Relaxed structures from a DFT study of the reaction N-SiH2I* + H → N-SiH2* + HI (ligand's removal by a hydrogen atom; following N-H* + SiH2I2 → N-SiH2I* + HI; the grafted Si is bonded to one NH of the surface) on β-Si3N4(0001) with 6.0 NH2 and 6.0 NH per nm²

They can include metastable forms, forms that only their symmetry keeps from distorting, and reference structures, such as a clean host or a free molecule. Many lattices were held, and may come from another functional. Learned potentials proposed many of the starting structures, and made any amorphous part.

A slab (46 H, 69 N and 46 Si atoms, net moment 1 μB), relaxed in r2SCAN+rVV10 with the first 60 atoms held:
161
Lattice="13.1581 0 0 -6.5791 11.3953 0 0 0 25" pbc="T T F"
H 10.907 0.976 6
H 6.859 1.361 6
H 1.971 1.461 6
H 4.328 4.775 6
H 0.28 5.159 6
H 8.55 5.26 6
H -2.251 8.573 6
H 6.859 8.958 6
H 1.971 9.058 6
H 4.546 1.866 6.36
H -0.657 2.727 6.36
H 9.268 3.005 6.359
H -2.033 5.664 6.36
H 5.922 6.525 6.36
H 2.69 6.803 6.359
H 4.546 9.463 6.36
H -0.657 10.323 6.36
H -3.89 10.602 6.359
N 8.772 0 7.197
Si 10.487 0.212 7.197
Si 7.731 1.378 7.197
Si 1.52 2.207 7.197
N -0.203 2.392 7.197
N 4.609 2.426 7.197
N 8.752 2.779 7.197
N 2.193 3.798 7.197
Si 3.908 4.011 7.197
Si 1.152 5.177 7.197
Si 8.099 6.006 7.197
N -1.97 6.225 7.197
N 6.376 6.19 7.197
N 2.173 6.577 7.197
N -4.386 7.597 7.197
Si -2.672 7.809 7.197
Si 7.731 8.975 7.197
Si 1.52 9.804 7.197
N -0.203 9.989 7.197
N 4.609 10.023 7.197
N -4.406 10.375 7.197
N 4.386 0 8.649
N 10.985 1.02 8.649
N 1.97 1.372 8.649
N 6.782 1.406 8.649
Si 5.059 1.591 8.649
Si -1.152 2.42 8.649
Si 9.251 3.586 8.649
N -2.193 3.798 8.649
N 4.406 4.818 8.649
N 0.203 5.205 8.649
N 8.549 5.171 8.649
Si -1.52 5.39 8.649
Si 5.427 6.218 8.649
Si 2.672 7.384 8.649
N 4.386 7.597 8.649
N -2.173 8.617 8.649
N 1.97 8.969 8.649
N 6.782 9.003 8.649
Si 5.059 9.188 8.649
Si -1.152 10.017 8.649
Si -3.908 11.183 8.649
Si 10.493 0.201 10.103
Si 7.738 1.391 10.103
Si 1.505 2.208 10.102
N -0.22 2.392 10.095
N 4.617 2.414 10.094
N 8.76 2.792 10.094
N 2.192 3.799 10.132
Si 3.914 3.998 10.101
Si 1.158 5.189 10.102
Si 8.087 6.007 10.102
N -1.962 6.212 10.094
N 6.361 6.189 10.093
N 2.183 6.589 10.094
N -4.386 7.598 10.131
Si -2.665 7.798 10.103
Si 7.738 8.988 10.102
Si 1.505 9.804 10.1
N -0.219 9.988 10.094
N 4.617 10.01 10.095
N -4.4 10.39 10.094
N 2.193 11.394 10.134
N 4.383 0.002 11.642
N 10.991 1 11.557
N 1.95 1.377 11.556
N 6.795 1.422 11.556
Si 5.076 1.587 11.555
Si -1.164 2.408 11.557
Si 9.246 3.602 11.556
N -2.193 3.799 11.646
N 4.412 4.8 11.555
N 0.217 5.224 11.557
N 8.532 5.176 11.555
Si -1.505 5.386 11.557
Si 5.42 6.204 11.555
Si 2.673 7.398 11.551
N 4.39 7.596 11.646
N -2.168 8.6 11.556
N 1.949 8.968 11.556
N 6.796 9.019 11.557
Si 5.077 9.184 11.555
Si -1.168 10.008 11.552
Si -3.914 11.2 11.556
N -0.157 2.426 12.937
N 4.565 2.449 12.939
N 8.753 2.726 12.937
N 6.425 6.22 12.936
N -2.017 6.252 12.937
N 2.197 6.515 12.941
N -0.162 10.029 12.93
N 4.555 10.049 12.934
N -4.404 10.324 12.938
Si 10.475 0.23 13.023
Si 7.72 1.368 13.024
Si 1.537 2.21 13.02
Si 3.901 4.02 13.017
Si 1.146 5.159 13.019
Si 8.12 6.008 13.02
Si -2.679 7.826 13.022
Si 7.726 8.961 13.019
Si 1.528 9.821 13.005
N 8.77 0.002 13.181
N 2.196 3.799 13.181
N -4.385 7.599 13.183
H 4.146 1.816 13.621
H 9.508 2.681 13.623
H -0.498 3.103 13.62
H -2.434 5.619 13.621
H 2.992 6.397 13.577
H 6.085 6.902 13.616
H 4.199 9.414 13.645
H -3.642 10.274 13.617
H -0.504 10.703 13.617
H 1.851 7.923 14.253
N 10.917 1.133 14.424
N 6.726 1.287 14.429
N 2.101 1.377 14.423
N 4.337 4.936 14.416
N 0.147 5.104 14.424
N 8.68 5.176 14.425
N -2.24 8.729 14.425
N 1.994 8.925 14.417
N 6.721 8.893 14.425
H 5.317 5.147 14.548
H -0.523 5.852 14.548
H 1.796 0.422 14.551
H 11.897 1.347 14.55
H 6.055 2.025 14.589
H 8.371 4.224 14.564
H -1.263 8.944 14.575
H 6.085 9.664 14.581
H 10.492 0.802 15.281
H 7.201 1.014 15.28
H 2.033 1.907 15.282
H 3.903 4.628 15.276
H 0.642 4.907 15.284
H 8.635 5.711 15.282
H -2.685 8.427 15.282
H 7.214 8.652 15.275
Si 1.904 9.422 16.053
H 2.684 10.679 16.267
H 2.474 8.348 16.919
